Relaxed point defects in YCoNi4 (Cmmm)

Each is one defect in a periodic cell, named by the atoms that it adds and removes. Nearby atoms may have rearranged, and its site needn't be the most stable one. Unless it was free, the lattice is the bulk crystal's, which may come from another functional.

One Y vacancy (Co8Ni32Y7, net moment 29.7 μB), relaxed in r2SCAN:
47
Lattice="4.9578 0 7.8654 -4.9578 0 7.8654 -4.9578 -8.2676 0" pbc="T T T"
Y -2.479 -4.134 0
Ni -3.732 -6.183 2.002
Ni -1.226 -2.085 2.002
Ni -2.479 -6.936 3.933
Y -2.479 -4.134 3.933
Ni -2.479 -1.331 3.933
Y 0 0 3.914
Ni -4.958 -5.468 3.98
Ni 0 -2.8 3.98
Ni -6.203 -6.226 5.937
Ni -3.713 -6.226 5.937
Ni -1.226 -6.183 5.863
Co -4.958 -4.128 5.925
Co 0 -4.139 5.925
Ni -3.732 -2.085 5.863
Ni -1.245 -2.042 5.937
Ni 1.245 -2.042 5.937
Co -2.512 0 5.905
Co 2.512 0 5.905
Ni -7.624 -6.979 7.865
Ni -2.291 -6.979 7.865
Ni 0 -5.682 7.865
Ni -4.958 -5.445 7.865
Y -2.479 -4.134 7.865
Ni 0 -2.822 7.865
Ni -4.958 -2.586 7.865
Ni -2.666 -1.288 7.865
Ni 2.666 -1.288 7.865
Y 0 0 7.865
Ni -6.203 -6.226 9.793
Ni -3.713 -6.226 9.793
Co -4.958 -4.128 9.806
Co 0 -4.139 9.806
Ni -1.245 -2.042 9.793
Ni 1.245 -2.042 9.793
Co -2.512 0 9.825
Co 2.512 0 9.825
Ni -1.226 -6.183 9.868
Ni -3.732 -2.085 9.868
Ni -2.479 -6.936 11.798
Ni -4.958 -5.468 11.751
Y -2.479 -4.134 11.798
Ni 0 -2.8 11.751
Ni -2.479 -1.331 11.798
Y 0 0 11.817
Ni -3.732 -6.183 13.728
Ni -1.226 -2.085 13.728

One Co vacancy (Co7Ni32Y8, net moment 25.7 μB), relaxed in r2SCAN:
47
Lattice="4.9578 0 7.8654 -4.9578 0 7.8654 -4.9578 -8.2676 0" pbc="T T T"
Y -2.479 -4.117 0.018
Ni -3.69 -6.186 1.966
Ni -1.215 -2.039 1.966
Ni -2.479 -6.903 3.902
Ni -4.953 -5.479 3.936
Y -2.479 -4.117 3.915
Ni 0.005 -2.788 3.936
Ni -2.479 -1.317 3.939
Y 0.018 0 3.94
Ni -6.213 -6.193 5.907
Ni -3.702 -6.193 5.891
Ni -1.255 -6.193 5.891
Co -4.958 -4.134 5.899
Co 0 -4.134 5.899
Ni -3.702 -2.075 5.907
Ni -1.255 -2.075 5.907
Ni 1.255 -2.075 5.891
Co -2.479 0 5.945
Co 2.479 0 5.854
Ni -2.479 -6.95 7.859
Ni -7.437 -6.903 7.896
Ni -4.962 -5.479 7.862
Ni 0.005 -5.479 7.862
Y -2.479 -4.151 7.883
Ni -4.953 -2.788 7.862
Ni -0.005 -2.788 7.862
Ni -2.479 -1.364 7.896
Ni 2.479 -1.317 7.859
Y -4.94 0 7.858
Y -0.018 0 7.858
Ni -6.226 -6.186 9.832
Ni -3.743 -6.229 9.832
Ni -1.215 -6.229 9.832
Co -4.958 -4.134 9.832
Co 0 -4.134 9.832
Ni -3.69 -2.082 9.832
Ni -1.268 -2.082 9.832
Ni 1.215 -2.039 9.832
Co 2.479 0 9.832
Ni -2.479 -6.95 11.805
Ni -4.962 -5.479 11.801
Y -2.479 -4.151 11.78
Ni -0.005 -2.788 11.801
Ni -2.479 -1.364 11.767
Y -0.018 0 11.806
Ni -3.702 -6.193 13.773
Ni -1.255 -2.075 13.756

One Ni vacancy (Co8Ni31Y8, net moment 27.3 μB), relaxed in r2SCAN:
47
Lattice="4.9578 0 7.8654 -4.9578 0 7.8654 -4.9578 -8.2676 0" pbc="T T T"
Ni -3.704 -6.178 1.964
Ni -1.246 -2.079 1.969
Ni -2.479 -6.932 3.933
Ni -4.958 -5.47 3.915
Y -2.479 -4.133 3.933
Ni 0 -2.817 3.944
Ni -2.479 -1.339 3.933
Y 0 -0.005 3.92
Ni -6.206 -6.192 5.895
Ni -3.709 -6.192 5.895
Ni -1.253 -6.178 5.902
Co 0 -4.157 5.939
Co -4.958 -4.136 5.905
Ni -3.711 -2.079 5.897
Ni -1.251 -2.088 5.901
Ni 1.251 -2.088 5.901
Co -2.483 -0.002 5.9
Co 2.483 -0.002 5.9
Y 0 -8.111 7.865
Ni -7.382 -6.956 7.865
Ni -2.533 -6.956 7.865
Ni -4.958 -5.467 7.865
Y -2.421 -4.184 7.865
Y 2.421 -4.184 7.865
Ni -4.958 -2.773 7.865
Ni 0 -2.798 7.865
Ni -2.521 -1.349 7.865
Ni 2.521 -1.349 7.865
Y 0 -0.028 7.865
Ni -6.206 -6.192 9.835
Ni -3.709 -6.192 9.835
Ni -1.253 -6.178 9.829
Co 0 -4.157 9.792
Co -4.958 -4.136 9.826
Ni -3.711 -2.079 9.834
Ni -1.251 -2.088 9.83
Ni 1.251 -2.088 9.83
Co -2.483 -0.002 9.831
Co 2.483 -0.002 9.831
Ni -2.479 -6.932 11.798
Ni -4.958 -5.47 11.815
Y -2.479 -4.133 11.798
Ni 0 -2.817 11.787
Ni -2.479 -1.339 11.798
Y 0 -0.005 11.811
Ni -3.704 -6.178 13.767
Ni -1.246 -2.079 13.762
